Relaxed structures: Fm-3m MgS(100) on Pnna GeAsSe(001)

4 cells of MgS(100) on 1 of GeAsSe(001), with [001] along [100]; the film is strained by −1.7% and −1.7% in the plane and +1.2% along its normal. The learned potential PET-MAD placed the film on the substrate, for up to three pairs of terminations. DFT then relaxed up to 6 Å on each side of the interface, with the rest of the substrate held and the rest of the film rigid, and the same atoms of each slab alone.

The interface (16 As, 16 Ge, 28 Mg, 28 S and 16 Se atoms), relaxed in r2SCAN+rVV10:
104
Lattice="5.0911 0 0 0 10.1889 0 0 0 53.76" pbc="T T F"
Se 4.739 1.583 7.06
Se 2.9 8.609 7.058
As 2.148 4.232 7.336
As 0.402 5.965 7.334
Ge 3.823 0 8.542
Ge 1.03 2.556 8.734
Ge 1.521 7.64 8.736
Ge 3.821 5.096 8.938
As 2.145 0.879 10.134
As 0.406 9.315 10.14
Se 4.718 3.491 10.414
Se 2.925 6.698 10.414
Se 2.181 3.502 13.037
Se 0.365 6.687 13.037
As 4.691 0.873 13.272
As 2.945 9.316 13.272
Ge 1.273 5.094 14.523
Ge 3.595 2.547 14.698
Ge 4.041 7.642 14.698
Ge 1.273 0 14.874
As 4.691 4.222 16.125
As 2.945 5.967 16.125
Se 2.181 1.592 16.36
Se 0.365 8.597 16.36
Se 4.726 1.592 18.958
Se 2.91 8.597 18.958
As 2.146 4.222 19.194
As 0.4 5.967 19.194
Ge 3.818 0 20.444
Ge 1.05 2.547 20.62
Ge 1.496 7.642 20.62
Ge 3.818 5.094 20.796
As 2.146 0.873 22.046
As 0.4 9.316 22.046
Se 4.726 3.502 22.281
Se 2.91 6.687 22.281
Se 2.205 3.524 24.883
Se 0.34 6.651 24.882
As 4.682 0.865 25.129
As 2.952 9.308 25.129
Ge 1.273 5.088 26.387
Ge 4.035 7.621 26.55
Ge 3.601 2.553 26.551
Ge 1.272 10.182 26.709
As 4.69 4.219 27.984
As 2.946 5.956 27.984
Se 2.067 1.68 28.153
Se 0.478 8.493 28.151
S 5.088 1.265 30.889
S 2.54 3.809 30.871
S 0.004 6.351 30.871
S 2.547 8.895 30.889
Mg 2.556 1.239 31.028
Mg 5.09 3.797 31.03
Mg 2.544 6.362 31.03
Mg 5.079 8.921 31.028
Mg 0 1.259 33.522
Mg 2.544 3.805 33.53
Mg 0 6.355 33.53
Mg 2.544 8.9 33.522
S 2.545 1.261 33.567
S 5.089 3.81 33.564
S 2.546 6.35 33.564
S 5.09 8.899 33.567
Mg 2.544 1.259 36.177
S 5.09 1.259 36.177
S 2.544 3.806 36.177
Mg 5.09 3.806 36.177
Mg 2.544 6.353 36.177
S 5.09 6.353 36.177
S 2.544 8.9 36.177
Mg 5.09 8.9 36.177
S 2.544 1.259 38.799
Mg 5.09 1.259 38.799
Mg 2.544 3.806 38.799
S 5.09 3.806 38.799
S 2.544 6.353 38.799
Mg 5.09 6.353 38.799
Mg 2.544 8.9 38.799
S 5.09 8.9 38.799
Mg 2.544 1.259 41.421
S 5.09 1.259 41.421
S 2.544 3.806 41.421
Mg 5.09 3.806 41.421
Mg 2.544 6.353 41.421
S 5.09 6.353 41.421
S 2.544 8.9 41.421
Mg 5.09 8.9 41.421
S 2.544 1.256 44.01
S 5.09 3.804 44.01
S 2.544 6.351 44.01
S 5.09 8.898 44.01
Mg 5.09 1.257 44.096
Mg 2.544 3.805 44.096
Mg 5.09 6.352 44.096
Mg 2.544 8.899 44.096
Mg 2.543 1.257 46.537
Mg 5.089 3.804 46.537
Mg 2.543 6.351 46.537
Mg 5.089 8.899 46.537
S 5.09 1.256 46.729
S 2.544 3.803 46.729
S 5.09 6.35 46.729
S 2.544 8.897 46.729

The strained slab of Fm-3m MgS(100) alone (28 Mg and 28 S atoms), relaxed in r2SCAN+rVV10:
56
Lattice="5.0911 0 0 0 10.1889 0 0 0 30.24" pbc="T T F"
S 5.09 1.254 7.176
S 2.544 3.801 7.176
S 5.09 6.349 7.176
S 2.544 8.896 7.176
Mg 2.544 1.254 7.372
Mg 5.089 3.802 7.372
Mg 2.544 6.349 7.372
Mg 5.089 8.896 7.372
Mg 5.09 1.256 9.827
Mg 2.545 3.803 9.827
Mg 5.09 6.35 9.827
Mg 2.545 8.898 9.827
S 2.545 1.256 9.894
S 5.09 3.803 9.894
S 2.545 6.35 9.894
S 5.09 8.897 9.894
S 0 1.26 12.498
Mg 2.545 1.26 12.498
Mg 0 3.807 12.498
S 2.545 3.807 12.498
S 0 6.354 12.498
Mg 2.545 6.354 12.498
Mg 0 8.901 12.498
S 2.545 8.901 12.498
Mg 0 1.26 15.12
S 2.545 1.26 15.12
S 0 3.807 15.12
Mg 2.545 3.807 15.12
Mg 0 6.354 15.12
S 2.545 6.354 15.12
S 0 8.901 15.12
Mg 2.545 8.901 15.12
S 0 1.26 17.742
Mg 2.545 1.26 17.742
Mg 0 3.807 17.742
S 2.545 3.807 17.742
S 0 6.354 17.742
Mg 2.545 6.354 17.742
Mg 0 8.901 17.742
S 2.545 8.901 17.742
S 2.545 1.257 20.33
S 5.09 3.804 20.33
S 2.545 6.351 20.33
S 5.09 8.899 20.33
Mg 5.09 1.258 20.416
Mg 2.545 3.805 20.416
Mg 5.09 6.352 20.416
Mg 2.545 8.9 20.416
Mg 2.544 1.258 22.858
Mg 5.089 3.805 22.858
Mg 2.544 6.352 22.858
Mg 5.089 8.899 22.858
S 5.09 1.256 23.05
S 2.545 3.804 23.05
S 5.09 6.351 23.05
S 2.545 8.898 23.05
